Relaxed surfaces of GaSe (P21/c)

Miller indices refer to the conventional cell with roughly a = 5.7 Å, b = 6.0 Å, c = 5.9 Å, beta = 117.0°. A slab's termination, or an adsorbate's site, needn't be the most stable one. Unless it was free, the lattice is the bulk crystal's, which may come from another functional.

A (111) slab (16 Ga and 16 Se atoms), relaxed in r2SCAN+rVV10:
32
Lattice="8.3194 0 0 2.7479 8.2178 0 0 0 23.9502" pbc="T T F"
Se 2.403 4.771 6.892
Se 6.823 5.876 7.733
Se 2.198 0.867 7.843
Ga 1.187 2.978 7.805
Se 5.497 2.224 7.909
Ga 9.302 6.281 7.994
Ga 7.328 3.646 8.617
Ga 6.549 0.272 8.923
Ga 3.635 1.759 9.57
Ga 5.924 6.382 10.024
Se 8.269 0.982 10.514
Se 10.022 5.383 10.647
Se 7.592 8.105 10.634
Se 6.667 4.155 10.907
Ga 3.666 6.971 11.087
Ga 2.735 3.202 11.419
Ga 8.332 5.015 12.531
Ga 7.401 1.247 12.863
Se 4.4 4.063 13.043
Se 3.475 0.113 13.316
Se 1.046 2.835 13.303
Se 2.798 7.235 13.436
Ga 5.143 1.836 13.926
Ga 7.432 6.458 14.38
Ga 4.519 7.946 15.027
Ga 3.739 4.572 15.334
Ga 1.765 1.936 15.957
Se 5.571 5.994 16.041
Ga 9.88 5.24 16.145
Se 8.869 7.35 16.107
Se 4.245 2.342 16.218
Se 8.665 3.447 17.058
